Relaxed structures from a DFT study of these cases:
- the reaction O-H* + MoOCl4 → O-MoOCl3* + HCl at a full inhibitor layer of acetic acid (bound by AcOH + OH* → C2H3O2* + H2O; 3.4 per nm²), less one molecule per cell, on amorphous SiO2 with 4.1 OH per nm²
- MoOCl4 adsorbed on a full inhibitor layer of acetic acid (bound by AcOH + OH* → C2H3O2* + H2O; 3.4 per nm²), less one molecule per cell, on amorphous SiO2 with 4.1 OH per nm²
- the reaction O-H* + MoOCl4 → O-MoOCl3* + HCl at a full inhibitor layer of acetic acid (bound by AcOH + OH* → C2H3O2* + H2O; 3.4 per nm²) on amorphous SiO2 with 4.1 OH per nm²
- the reaction [C2H3O2]* + MoOCl4 → Cl* + [C2H3O2]MoOCl3 at a full inhibitor layer of acetic acid (bound by AcOH + OH* → C2H3O2* + H2O; 3.4 per nm²), less one molecule per cell, on amorphous SiO2 with 4.1 OH per nm²
- the reaction [C2H3O2]* + MoOCl4 → Cl* + [C2H3O2]MoOCl3 at a full inhibitor layer of acetic acid (bound by AcOH + OH* → C2H3O2* + H2O; 3.4 per nm²) on amorphous SiO2 with 4.1 OH per nm²
- MoOCl4 adsorbed on a full inhibitor layer of acetic acid (bound by AcOH + OH* → C2H3O2* + H2O; 3.4 per nm²) on amorphous SiO2 with 4.1 OH per nm²

They can include metastable forms and reference structures, such as a clean host or a free molecule. Learned potentials proposed many of the starting structures, and made any amorphous part.

A slab (C10Cl4H22MoO66Si29), relaxed in r2SCAN+rVV10 with the first 34 atoms held:
132
Lattice="12.0481 0 0 -0.1842 12.0409 0 0 0 30" pbc="T T F"
H 6.495 8.504 6
H 1.397 2.37 6.221
H 5.891 4.253 6.189
H 11.44 11.547 6.235
O 0.269 11.591 6.618
O 0.771 2.226 6.933
O 8.161 3.645 7.092
H 10.633 4.226 7.212
Si 6.606 3.958 7.436
Si 6.571 8.685 7.449
Si 0.771 0.764 7.654
O 7.192 10.182 7.744
H 2.94 4.14 7.884
Si 9.444 3.98 8.027
O 5.941 2.668 8.148
O 7.549 7.546 8.092
O 5.076 8.57 8.086
O 2.237 0.405 8.21
O 6.488 5.182 8.481
O 9.145 0.083 8.704
O 11.695 0.874 8.784
O 9.067 5.368 8.81
O 3.884 10.753 8.875
O 9.703 2.679 8.951
Si 7.654 6.183 8.968
Si 7.948 10.878 9.001
Si 3.326 0.06 9.346
Si 10.2 1.178 9.301
Si 4.285 9.267 9.312
O 8.806 9.659 9.647
O 2.968 8.441 9.835
O 6.863 11.426 10.101
O 5.329 9.28 10.562
O 2.308 11.819 10.685
Si 2.999 4.295 9.33
O 2.985 5.888 9.485
O 4.473 1.164 9.659
Si 5.353 2.521 9.657
O 4.373 3.751 9.988
O 1.792 3.561 10.125
O 7.296 6.467 10.511
Si 2.835 7.028 10.589
O 6.539 2.649 10.768
O 10.334 1.102 10.908
Si 9.205 9.485 11.214
O 1.402 6.802 11.316
O 10.688 10.007 11.488
O 11.742 3.277 11.567
O 4.13 7.04 11.587
Si 1.315 3.307 11.658
O 9.012 7.97 11.728
Si 7.104 11.483 11.713
O 9.047 3.175 11.771
Si 10.463 2.368 11.925
Si 7.674 7.088 11.941
Si 4.973 8.404 11.927
Si 7.6 2.462 11.972
Si 2.001 0.289 12.136
O 7.902 0.88 12.072
O 8.19 10.373 12.093
O 1.973 1.922 12.211
O 0.308 11.82 12.303
O 6.409 7.939 12.529
O 1.752 4.578 12.591
Si 1.206 6.103 12.784
Si 11.424 10.618 12.79
O 5.881 11.255 12.752
O 4.012 9.241 12.913
O 8.013 5.908 12.984
O 2.765 11.594 13.219
O 10.739 1.83 13.42
O 11.736 6.073 13.389
O 0.235 9.373 13.351
O 7.056 2.863 13.454
H 5.763 5.041 13.646
O 1.947 7.217 13.723
O 10.345 11.254 13.853
Si 3.351 10.286 13.972
H 4.338 6.007 14.176
Si 10.236 0.703 14.446
Si 1.146 8.492 14.363
Si 5.886 11.376 14.391
C 5.182 5.394 14.491
Si 8.543 5.713 14.489
O 9.135 4.239 14.671
O 6.124 0.88 14.802
O 8.703 1.078 14.793
Si 7.332 1.939 14.772
Si 11.28 6.516 14.897
O 9.69 6.803 14.871
O 2.268 9.51 14.899
H 4.753 4.535 15.02
O 7.14 10.47 14.959
O 4.522 10.765 14.963
O 0.979 0.305 15.211
O 1.552 4.863 15.411
O 0.062 7.829 15.387
C 5.972 6.15 15.497
O 7.296 6.069 15.524
H 9.337 3.921 15.588
H 9.27 9.303 15.803
O 10.96 0.78 15.934
O 11.496 5.327 16.027
C 0.204 0.414 16.128
O 7.167 2.811 16.15
C 0.632 4.675 16.168
C 7.594 10.536 16.247
O 5.421 6.827 16.352
H 7.92 8.471 16.555
C 8.499 9.398 16.568
O 7.274 11.424 16.994
O 9.157 3.23 17.09
C 7.999 2.893 17.218
H 1.483 3.081 17.275
C 0.632 3.753 17.337
H 11.733 3.216 17.39
C 0.515 0.136 17.561
Cl 2.651 7.352 17.57
H 8.936 9.536 17.553
H 1.59 0.132 17.715
H -0.062 11.185 17.803
Cl 4.239 4.584 17.98
H 0.018 0.848 18.217
H 0.719 4.354 18.245
Cl 5.324 9.016 18.389
H 7.048 1.5 18.461
C 7.34 2.553 18.501
Mo 4.687 6.817 18.53
H 6.426 3.141 18.604
Cl 6.895 6.186 18.909
H 8.013 2.736 19.332
O 4.193 6.773 20.107

A slab (C10Cl4H22MoO66Si29), relaxed in r2SCAN+rVV10 with the first 34 atoms held:
132
Lattice="12.0481 0 0 -0.1842 12.0409 0 0 0 30" pbc="T T F"
H 6.495 8.504 6
H 1.397 2.37 6.221
H 5.891 4.253 6.189
H 11.44 11.547 6.235
O 0.269 11.591 6.618
O 0.771 2.226 6.933
O 8.161 3.645 7.092
H 10.633 4.226 7.212
Si 6.606 3.958 7.436
Si 6.571 8.685 7.449
Si 0.771 0.764 7.654
O 7.192 10.182 7.744
H 2.94 4.14 7.884
Si 9.444 3.98 8.027
O 5.941 2.668 8.148
O 7.549 7.546 8.092
O 5.076 8.57 8.086
O 2.237 0.405 8.21
O 6.488 5.182 8.481
O 9.145 0.083 8.704
O 11.695 0.874 8.784
O 9.067 5.368 8.81
O 3.884 10.753 8.875
O 9.703 2.679 8.951
Si 7.654 6.183 8.968
Si 7.948 10.878 9.001
Si 3.326 0.06 9.346
Si 10.2 1.178 9.301
Si 4.285 9.267 9.312
O 8.806 9.659 9.647
O 2.968 8.441 9.835
O 6.863 11.426 10.101
O 5.329 9.28 10.562
O 2.308 11.819 10.685
Si 2.998 4.292 9.329
O 2.99 5.886 9.481
O 4.474 1.162 9.659
Si 5.352 2.52 9.656
O 4.371 3.747 9.989
O 1.789 3.559 10.122
O 7.301 6.46 10.517
Si 2.84 7.026 10.586
O 6.543 2.648 10.76
O 10.337 1.105 10.908
Si 9.2 9.476 11.215
O 1.409 6.8 11.313
O 10.686 9.995 11.486
O 11.745 3.281 11.578
O 4.132 7.04 11.587
Si 1.319 3.307 11.657
O 9.001 7.964 11.738
Si 7.106 11.483 11.712
O 9.049 3.176 11.771
Si 10.465 2.369 11.928
Si 4.968 8.407 11.924
Si 7.6 2.464 11.966
Si 7.659 7.084 11.954
Si 2 0.287 12.135
O 7.902 0.882 12.073
O 8.191 10.373 12.092
O 1.97 1.919 12.21
O 0.31 11.811 12.304
O 6.403 7.953 12.529
O 1.775 4.575 12.584
Si 1.23 6.099 12.781
Si 11.422 10.61 12.787
O 5.882 11.256 12.752
O 4.003 9.247 12.905
O 7.961 5.918 13.026
O 2.768 11.604 13.223
O 10.736 1.824 13.423
O 7.048 2.867 13.445
O 11.763 6.062 13.386
O 0.232 9.364 13.351
O 1.964 7.216 13.721
O 10.337 11.248 13.844
Si 3.351 10.292 13.968
H 5.658 4.793 14.222
Si 10.227 0.695 14.442
H 4.854 6.35 14.44
Si 1.155 8.489 14.356
Si 5.889 11.374 14.391
Si 8.576 5.713 14.496
O 9.183 4.235 14.627
O 6.122 0.878 14.804
O 8.696 1.078 14.794
Si 7.325 1.942 14.76
O 9.72 6.819 14.829
Si 11.303 6.512 14.888
O 2.269 9.516 14.895
C 5.202 5.45 14.96
O 7.155 10.475 14.951
O 4.528 10.755 14.961
O 0.96 0.254 15.228
O 1.529 4.791 15.407
H 4.334 4.988 15.426
O 0.087 7.818 15.391
H 9.376 3.913 15.54
O 7.453 6.029 15.659
H 9.375 9.488 15.78
O 10.942 0.756 15.936
O 11.488 5.318 16.018
C 6.18 5.873 15.997
C 0.178 0.366 16.139
O 7.164 2.842 16.12
C 0.591 4.61 16.145
C 7.582 10.541 16.248
H 8.12 8.514 16.52
C 8.6 9.495 16.548
O 7.158 11.362 17.02
O 9.148 3.223 17.086
Cl 3.008 7.157 17.103
H 1.362 2.942 17.196
C 7.986 2.901 17.202
O 5.896 6.134 17.154
H 11.616 3.136 17.285
C 0.534 3.64 17.271
H 9.021 9.662 17.536
C 0.468 0.069 17.572
H 1.542 0.035 17.735
H -0.138 11.128 17.804
H 12.034 0.79 18.228
H 0.625 4.196 18.208
Cl 3.842 4.285 18.349
H 6.996 1.51 18.414
C 7.302 2.558 18.47
H 6.392 3.154 18.566
Cl 5.372 8.577 18.788
Mo 4.376 6.501 18.85
H 7.961 2.722 19.316
Cl 6.139 5.715 20.119
O 3.286 6.742 20.071

A slab (C10H22O65Si29), relaxed in r2SCAN+rVV10 with the first 34 atoms held:
126
Lattice="12.0481 0 0 -0.1842 12.0409 0 0 0 27.5" pbc="T T F"
H 6.495 8.504 6
H 1.397 2.37 6.221
H 5.891 4.253 6.189
H 11.44 11.547 6.235
O 0.269 11.591 6.618
O 0.771 2.226 6.933
O 8.161 3.645 7.092
H 10.633 4.226 7.212
Si 6.606 3.958 7.436
Si 6.571 8.685 7.449
Si 0.771 0.764 7.654
O 7.192 10.182 7.743
H 2.94 4.14 7.884
Si 9.444 3.98 8.027
O 5.941 2.668 8.148
O 7.549 7.546 8.092
O 5.076 8.57 8.086
O 2.237 0.405 8.21
O 6.488 5.182 8.481
O 9.145 0.083 8.704
O 11.695 0.874 8.784
O 9.067 5.368 8.81
O 3.884 10.753 8.875
O 9.703 2.679 8.951
Si 7.654 6.183 8.968
Si 7.948 10.878 9
Si 3.326 0.06 9.347
Si 10.2 1.178 9.301
Si 4.285 9.267 9.312
O 8.806 9.659 9.647
O 2.968 8.441 9.835
O 6.863 11.426 10.101
O 5.329 9.28 10.562
O 2.308 11.819 10.685
Si 3.003 4.297 9.329
O 2.998 5.891 9.475
O 4.472 1.164 9.66
Si 5.352 2.521 9.655
O 4.374 3.75 9.988
O 1.796 3.573 10.135
O 7.31 6.458 10.517
Si 2.843 7.025 10.585
O 6.543 2.651 10.759
O 10.334 1.104 10.909
Si 9.203 9.483 11.214
O 1.406 6.786 11.303
O 10.69 10.002 11.485
O 11.746 3.278 11.57
O 4.132 7.038 11.586
Si 1.32 3.307 11.665
O 9.013 7.971 11.734
Si 7.105 11.488 11.711
O 9.049 3.18 11.764
Si 10.464 2.373 11.922
Si 4.975 8.403 11.927
Si 7.599 2.473 11.964
Si 7.677 7.082 11.952
Si 2.002 0.285 12.137
O 7.896 0.889 12.077
O 8.196 10.383 12.09
O 1.974 1.919 12.215
O 0.307 11.821 12.304
O 6.414 7.946 12.519
O 1.752 4.572 12.611
O 5.874 11.26 12.741
Si 1.211 6.103 12.776
Si 11.419 10.621 12.786
O 4.008 9.243 12.906
O 8.002 5.921 13.016
O 2.755 11.586 13.226
O 10.736 1.835 13.42
O 7.052 2.886 13.442
O 11.746 6.067 13.392
O 0.223 9.379 13.368
O 1.946 7.224 13.708
H 5.393 5.296 13.813
O 10.335 11.26 13.842
Si 3.355 10.279 13.973
Si 10.221 0.707 14.435
Si 1.145 8.491 14.361
Si 5.883 11.383 14.379
Si 8.535 5.709 14.524
Si 7.322 1.952 14.748
O 9.182 4.241 14.654
H 4.092 6.144 14.704
O 6.116 0.892 14.783
O 8.693 1.089 14.791
C 5.049 5.636 14.792
Si 11.281 6.512 14.895
O 9.699 6.806 14.879
O 2.274 9.499 14.906
O 7.169 10.511 14.926
O 4.524 10.772 14.96
O 0.966 0.273 15.242
H 4.939 4.741 15.408
C 6.065 6.536 15.409
O 0.082 7.812 15.398
O 1.593 4.923 15.511
H 9.379 3.917 15.56
O 7.303 5.942 15.565
H 9.413 9.573 15.705
O 5.879 7.651 15.803
O 10.937 0.765 15.93
O 11.492 5.307 16.018
C 0.167 0.367 16.14
O 7.15 2.814 16.133
C 0.625 4.668 16.185
C 7.593 10.555 16.218
H 8.187 8.555 16.437
C 8.651 9.542 16.485
O 7.14 11.338 17.016
O 9.13 3.185 17.117
C 7.959 2.888 17.208
H 1.456 3.03 17.249
H 11.701 3.061 17.183
C 0.565 3.652 17.276
H 9.084 9.704 17.469
C 0.433 0.037 17.572
H 1.319 12.004 17.745
H 11.834 11.11 17.786
H 12.017 0.767 18.233
H 0.507 4.172 18.235
H 6.979 1.517 18.452
C 7.251 2.575 18.479
H 6.324 3.146 18.536
H 7.889 2.781 19.333

A slab (C10H22O65Si29), relaxed in r2SCAN+rVV10 with the first 34 atoms held:
126
Lattice="12.0481 0 0 -0.1842 12.0409 0 0 0 27.5" pbc="T T F"
H 6.495 8.504 6
H 1.397 2.37 6.221
H 5.891 4.253 6.189
H 11.44 11.547 6.235
O 0.269 11.591 6.618
O 0.771 2.226 6.933
O 8.161 3.645 7.092
H 10.633 4.226 7.212
Si 6.606 3.958 7.436
Si 6.571 8.685 7.449
Si 0.771 0.764 7.654
O 7.192 10.182 7.743
H 2.94 4.14 7.884
Si 9.444 3.98 8.027
O 5.941 2.668 8.148
O 7.549 7.546 8.092
O 5.076 8.57 8.086
O 2.237 0.405 8.21
O 6.488 5.182 8.481
O 9.145 0.083 8.704
O 11.695 0.874 8.784
O 9.067 5.368 8.81
O 3.884 10.753 8.875
O 9.703 2.679 8.951
Si 7.654 6.183 8.968
Si 7.948 10.878 9
Si 3.326 0.06 9.347
Si 10.2 1.178 9.301
Si 4.285 9.267 9.312
O 8.806 9.659 9.647
O 2.968 8.441 9.835
O 6.863 11.426 10.101
O 5.329 9.28 10.562
O 2.308 11.819 10.685
Si 3.002 4.297 9.329
O 2.998 5.891 9.476
O 4.473 1.164 9.66
Si 5.352 2.521 9.655
O 4.373 3.749 9.988
O 1.795 3.574 10.134
O 7.31 6.458 10.517
Si 2.842 7.026 10.585
O 6.543 2.65 10.759
O 10.334 1.104 10.909
Si 9.202 9.482 11.214
O 1.406 6.787 11.304
O 10.689 10.003 11.483
O 11.746 3.279 11.57
O 4.132 7.039 11.587
Si 1.319 3.308 11.664
O 9.014 7.97 11.733
Si 7.104 11.487 11.712
O 9.049 3.181 11.764
Si 10.463 2.373 11.922
Si 4.975 8.403 11.927
Si 7.599 2.472 11.965
Si 7.677 7.082 11.952
Si 2.001 0.286 12.136
O 7.896 0.889 12.078
O 8.195 10.382 12.09
O 1.974 1.919 12.214
O 0.307 11.821 12.302
O 6.414 7.947 12.519
O 1.751 4.573 12.611
O 5.873 11.259 12.741
Si 1.21 6.103 12.776
Si 11.419 10.621 12.784
O 4.008 9.242 12.906
O 8.001 5.921 13.017
O 2.755 11.587 13.225
O 10.735 1.836 13.42
O 7.054 2.886 13.443
O 11.745 6.069 13.392
O 0.223 9.38 13.366
O 1.946 7.225 13.709
H 5.386 5.323 13.813
O 10.336 11.261 13.842
Si 3.355 10.28 13.973
Si 10.222 0.707 14.436
Si 1.145 8.492 14.359
Si 5.883 11.383 14.379
Si 8.534 5.71 14.525
Si 7.324 1.951 14.749
O 9.182 4.242 14.656
H 4.094 6.179 14.705
O 6.117 0.891 14.782
O 8.695 1.089 14.795
C 5.044 5.661 14.794
Si 11.28 6.515 14.894
O 9.697 6.808 14.878
O 2.273 9.502 14.905
O 7.171 10.512 14.924
O 4.523 10.773 14.96
O 0.971 0.301 15.226
H 4.926 4.765 15.407
C 6.071 6.551 15.41
O 0.08 7.816 15.397
O 1.588 4.921 15.505
H 9.377 3.918 15.563
O 7.301 5.939 15.566
H 9.422 9.601 15.712
O 5.9 7.669 15.801
O 10.941 0.763 15.931
O 11.49 5.312 16.019
C 0.177 0.38 16.13
O 7.153 2.812 16.136
C 0.621 4.668 16.181
C 7.587 10.556 16.219
H 8.209 8.564 16.442
C 8.659 9.559 16.489
O 7.115 11.327 17.017
O 9.134 3.186 17.117
C 7.963 2.883 17.209
H 1.452 3.031 17.245
H 11.699 3.057 17.173
C 0.56 3.651 17.27
H 9.085 9.728 17.474
C 0.46 0.047 17.558
H 1.533 0.01 17.725
H -0.148 11.1 17.761
H 12.02 0.752 18.229
H 0.496 4.168 18.23
H 6.999 1.499 18.451
C 7.26 2.561 18.48
H 6.327 3.121 18.537
H 7.896 2.772 19.334

A slab (C10Cl4H22MoO66Si29), relaxed in r2SCAN+rVV10 with the first 34 atoms held:
132
Lattice="12.0481 0 0 -0.1842 12.0409 0 0 0 30" pbc="T T F"
H 6.495 8.504 6
H 1.397 2.37 6.221
H 5.891 4.253 6.189
H 11.44 11.547 6.235
O 0.269 11.591 6.618
O 0.771 2.226 6.933
O 8.161 3.645 7.092
H 10.633 4.226 7.212
Si 6.606 3.958 7.436
Si 6.571 8.685 7.449
Si 0.771 0.764 7.654
O 7.192 10.182 7.744
H 2.94 4.14 7.884
Si 9.444 3.98 8.027
O 5.941 2.668 8.148
O 7.549 7.546 8.092
O 5.076 8.57 8.086
O 2.237 0.405 8.21
O 6.488 5.182 8.481
O 9.145 0.083 8.704
O 11.695 0.874 8.784
O 9.067 5.368 8.81
O 3.884 10.753 8.875
O 9.703 2.679 8.951
Si 7.654 6.183 8.968
Si 7.948 10.878 9.001
Si 3.326 0.06 9.346
Si 10.2 1.178 9.301
Si 4.285 9.267 9.312
O 8.806 9.659 9.647
O 2.968 8.441 9.835
O 6.863 11.426 10.101
O 5.329 9.28 10.562
O 2.308 11.819 10.685
Si 3.004 4.301 9.329
O 3.008 5.896 9.465
O 4.476 1.164 9.66
Si 5.358 2.521 9.667
O 4.374 3.749 9.988
O 1.792 3.595 10.142
O 7.332 6.427 10.534
Si 2.839 7.023 10.58
O 6.521 2.651 10.812
O 10.319 1.092 10.911
Si 9.216 9.476 11.207
O 1.402 6.772 11.292
O 10.707 9.996 11.451
O 11.744 3.256 11.573
O 4.133 7.039 11.578
Si 1.317 3.314 11.671
O 9.014 7.968 11.737
Si 7.111 11.471 11.707
O 9.044 3.176 11.755
Si 10.454 2.362 11.922
Si 4.962 8.414 11.92
Si 7.599 2.47 12.01
Si 7.676 7.079 11.962
Si 2.001 0.296 12.135
O 7.86 0.879 12.12
O 8.228 10.393 12.082
O 1.992 1.93 12.206
O 0.3 11.845 12.3
O 6.411 7.966 12.492
O 1.728 4.578 12.627
O 5.872 11.156 12.697
Si 1.195 6.116 12.778
Si 11.411 10.634 12.758
O 3.975 9.236 12.893
O 7.983 5.969 13.109
O 2.75 11.591 13.22
O 10.677 1.861 13.44
O 11.723 6.09 13.388
O 0.21 9.399 13.354
O 7.171 2.903 13.529
H 4.999 6.095 13.604
O 1.931 7.255 13.686
O 10.31 11.275 13.791
Si 3.34 10.277 13.968
Si 5.89 11.295 14.329
Si 1.133 8.514 14.35
Si 10.224 0.698 14.454
O 6.152 0.812 14.655
C 5.154 5.966 14.676
Si 8.249 6.198 14.695
Si 7.312 1.903 14.817
H 5.774 5.082 14.819
O 8.713 1.087 14.898
Si 11.278 6.538 14.897
O 9.708 6.862 14.906
O 2.242 9.536 14.903
O 7.193 10.433 14.87
O 4.515 10.774 14.939
H 4.665 2.969 14.958
H 4.178 5.821 15.135
O 1.107 0.705 15.167
C 5.778 7.205 15.248
O 7.152 7.267 15.264
O 0.076 7.841 15.388
O 1.654 5.091 15.523
O 8.171 4.853 15.592
H 9.313 9.379 15.583
O 5.161 8.139 15.671
O 11.032 0.659 15.889
H 3.727 1.838 15.96
C 4.416 2.683 15.976
O 11.537 5.358 16.027
C 0.321 0.539 16.068
O 6.886 2.647 16.229
C 7.601 10.532 16.151
C 0.746 4.923 16.3
H 3.913 3.522 16.462
C 8.796 9.708 16.478
C 5.602 2.32 16.812
O 7.02 11.26 16.932
H 8.455 8.83 17.031
H 9.452 10.278 17.137
Cl 9.846 2.966 17.153
C 0.662 0.177 17.474
H 0.696 3.164 17.463
Mo 8.215 4.516 17.494
C 0.872 4.231 17.616
H 0.253 11.157 17.617
H 1.72 0.339 17.663
Cl 6.056 5.351 17.669
O 5.581 1.863 17.902
H 1.885 4.357 17.99
O 9.083 5.84 17.981
H 0.033 0.722 18.178
H 0.137 4.59 18.332
H 7.934 11.762 18.308
Cl 9.003 0.047 19.231
Cl 7.817 3.488 19.487

A slab (C10Cl3H21MoO66Si29), relaxed in r2SCAN+rVV10 with the first 34 atoms held:
130
Lattice="12.0481 0 0 -0.1842 12.0409 0 0 0 30" pbc="T T F"
H 6.495 8.504 6
H 1.397 2.37 6.221
H 5.891 4.253 6.189
H 11.44 11.547 6.235
O 0.269 11.591 6.618
O 0.771 2.226 6.933
O 8.161 3.645 7.092
H 10.633 4.226 7.212
Si 6.606 3.958 7.436
Si 6.571 8.685 7.449
Si 0.771 0.764 7.654
O 7.192 10.182 7.744
H 2.94 4.14 7.884
Si 9.444 3.98 8.027
O 5.941 2.668 8.148
O 7.549 7.546 8.092
O 5.076 8.57 8.086
O 2.237 0.405 8.21
O 6.488 5.182 8.481
O 9.145 0.083 8.704
O 11.695 0.874 8.784
O 9.067 5.368 8.81
O 3.884 10.753 8.875
O 9.703 2.679 8.951
Si 7.654 6.183 8.968
Si 7.948 10.878 9.001
Si 3.326 0.06 9.346
Si 10.2 1.178 9.301
Si 4.285 9.267 9.312
O 8.806 9.659 9.647
O 2.968 8.441 9.835
O 6.863 11.426 10.101
O 5.329 9.28 10.562
O 2.308 11.819 10.685
Si 3.001 4.304 9.328
O 3.005 5.898 9.468
O 4.475 1.164 9.659
Si 5.356 2.521 9.666
O 4.37 3.749 9.987
O 1.785 3.604 10.14
O 7.333 6.427 10.534
Si 2.838 7.025 10.584
O 6.515 2.651 10.816
O 10.32 1.092 10.91
Si 9.219 9.479 11.206
O 1.402 6.78 11.3
O 10.711 10 11.449
O 11.741 3.26 11.572
O 4.134 7.04 11.579
O 9.038 3.179 11.738
Si 1.313 3.319 11.669
O 9.017 7.969 11.735
Si 7.111 11.468 11.709
Si 10.448 2.367 11.915
Si 4.963 8.416 11.921
Si 7.598 2.469 12.008
Si 7.678 7.083 11.961
Si 2.003 0.303 12.134
O 7.858 0.878 12.12
O 8.236 10.396 12.08
O 1.995 1.936 12.193
O 0.302 11.85 12.302
O 6.411 7.966 12.493
O 1.722 4.583 12.629
O 5.879 11.138 12.701
Si 1.191 6.12 12.784
Si 11.411 10.639 12.756
O 3.969 9.236 12.888
O 7.99 5.975 13.111
O 2.75 11.601 13.224
O 10.656 1.871 13.434
O 11.721 6.098 13.4
O 0.212 9.403 13.351
O 7.188 2.903 13.531
H 5.014 6.093 13.596
O 1.93 7.256 13.696
O 10.316 11.281 13.795
Si 3.346 10.285 13.964
Si 5.91 11.279 14.339
Si 1.135 8.524 14.35
Si 10.228 0.706 14.455
O 6.161 0.805 14.633
C 5.146 5.967 14.672
Si 8.25 6.206 14.696
Si 7.315 1.894 14.815
H 4.703 2.966 14.826
H 5.758 5.079 14.829
O 8.722 1.088 14.923
Si 11.278 6.552 14.908
O 9.705 6.869 14.923
O 2.242 9.55 14.9
O 7.213 10.433 14.885
O 4.521 10.77 14.936
O 1.112 0.958 15.051
H 4.16 5.831 15.112
C 5.769 7.202 15.253
O 7.144 7.259 15.272
O 0.076 7.857 15.393
O 1.657 5.077 15.533
O 8.169 4.856 15.595
O 5.155 8.131 15.688
H 3.736 1.832 15.789
C 4.403 2.694 15.834
H 9.415 9.647 15.801
O 11.087 0.687 15.865
C 0.387 0.718 15.984
O 11.546 5.386 16.05
O 6.862 2.651 16.217
C 7.513 10.545 16.219
H 3.848 3.525 16.272
C 0.762 4.972 16.335
C 8.704 9.743 16.62
C 5.543 2.375 16.749
H 8.361 8.74 16.879
O 6.855 11.242 16.945
Cl 9.831 2.955 17.156
C 0.832 0.418 17.377
H 1.895 0.615 17.488
Mo 8.181 4.509 17.483
H 9.159 10.196 17.497
H 0.455 11.402 17.579
C 0.896 4.41 17.708
Cl 6.033 5.343 17.679
H 0.282 3.513 17.795
O 5.456 1.994 17.864
H 1.936 4.178 17.918
O 9.043 5.829 17.992
H 0.246 0.988 18.097
H 0.505 5.122 18.436
Cl 7.797 3.441 19.473

A slab (C10H22O65Si29), relaxed in r2SCAN+rVV10 with the first 34 atoms held:
126
Lattice="12.0481 0 0 -0.1842 12.0409 0 0 0 27.5" pbc="T T F"
H 6.495 8.504 6
H 1.397 2.37 6.221
H 5.891 4.253 6.189
H 11.44 11.547 6.235
O 0.269 11.591 6.618
O 0.771 2.226 6.933
O 8.161 3.645 7.092
H 10.633 4.226 7.212
Si 6.606 3.958 7.436
Si 6.571 8.685 7.449
Si 0.771 0.764 7.654
O 7.192 10.182 7.743
H 2.94 4.14 7.884
Si 9.444 3.98 8.027
O 5.941 2.668 8.148
O 7.549 7.546 8.092
O 5.076 8.57 8.086
O 2.237 0.405 8.21
O 6.488 5.182 8.481
O 9.145 0.083 8.704
O 11.695 0.874 8.784
O 9.067 5.368 8.81
O 3.884 10.753 8.875
O 9.703 2.679 8.951
Si 7.654 6.183 8.968
Si 7.948 10.878 9
Si 3.326 0.06 9.347
Si 10.2 1.178 9.301
Si 4.285 9.267 9.312
O 8.806 9.659 9.647
O 2.968 8.441 9.835
O 6.863 11.426 10.101
O 5.329 9.28 10.562
O 2.308 11.819 10.685
Si 3.003 4.295 9.33
O 2.994 5.889 9.476
O 4.472 1.164 9.658
Si 5.353 2.52 9.656
O 4.376 3.75 9.988
O 1.796 3.567 10.132
O 7.306 6.457 10.519
Si 2.841 7.025 10.585
O 6.543 2.643 10.762
O 10.337 1.104 10.908
Si 9.199 9.472 11.215
O 1.409 6.79 11.309
O 10.687 9.988 11.486
O 11.745 3.28 11.572
O 4.134 7.038 11.584
Si 1.319 3.308 11.664
O 9.004 7.961 11.737
Si 7.107 11.484 11.712
O 9.049 3.177 11.763
Si 10.465 2.371 11.924
Si 4.971 8.405 11.923
Si 7.603 2.463 11.966
Si 7.664 7.077 11.96
Si 1.997 0.286 12.135
O 7.907 0.881 12.072
O 8.192 10.373 12.09
O 1.97 1.918 12.214
O 0.305 11.815 12.293
O 6.408 7.959 12.522
O 1.758 4.572 12.605
O 5.878 11.262 12.746
Si 1.219 6.101 12.781
Si 11.424 10.611 12.781
O 4.005 9.243 12.905
O 7.963 5.92 13.035
O 2.756 11.591 13.224
O 10.739 1.828 13.42
O 7.054 2.862 13.446
O 11.751 6.071 13.386
O 0.241 9.375 13.354
O 1.958 7.221 13.714
O 10.343 11.249 13.84
Si 3.35 10.283 13.969
H 5.597 4.825 14.074
H 5.084 6.482 14.34
Si 10.232 0.696 14.437
Si 1.152 8.487 14.357
Si 5.889 11.376 14.385
Si 8.539 5.716 14.529
O 9.188 4.245 14.614
O 6.13 0.877 14.807
O 8.701 1.069 14.791
Si 7.335 1.939 14.761
C 5.19 5.508 14.823
O 9.699 6.823 14.85
Si 11.279 6.518 14.886
O 2.278 9.499 14.906
O 7.16 10.476 14.931
O 4.528 10.757 14.958
O 0.973 0.264 15.224
H 4.216 5.164 15.164
O 0.079 7.819 15.39
H 9.396 3.908 15.514
O 1.565 4.917 15.48
O 7.411 5.994 15.674
H 9.444 9.587 15.713
O 10.951 0.754 15.929
O 11.477 5.32 16.015
C 6.121 5.638 15.984
C 0.186 0.367 16.131
O 7.166 2.83 16.124
C 0.608 4.674 16.175
C 7.606 10.537 16.221
H 8.243 8.526 16.414
C 8.672 9.529 16.483
O 7.158 11.322 17.016
O 9.163 3.198 17.072
O 5.821 5.506 17.136
C 7.98 2.966 17.197
H 11.722 3.043 17.154
H 1.474 3.086 17.283
C 0.557 3.671 17.275
H 9.091 9.682 17.474
C 0.472 0.064 17.564
H 1.36 12.027 17.722
H 11.868 11.147 17.807
H 0.026 0.813 18.217
H 0.44 4.194 18.227
H 6.814 1.832 18.531
C 7.253 2.831 18.483
H 6.437 3.557 18.491
H 7.928 2.998 19.318
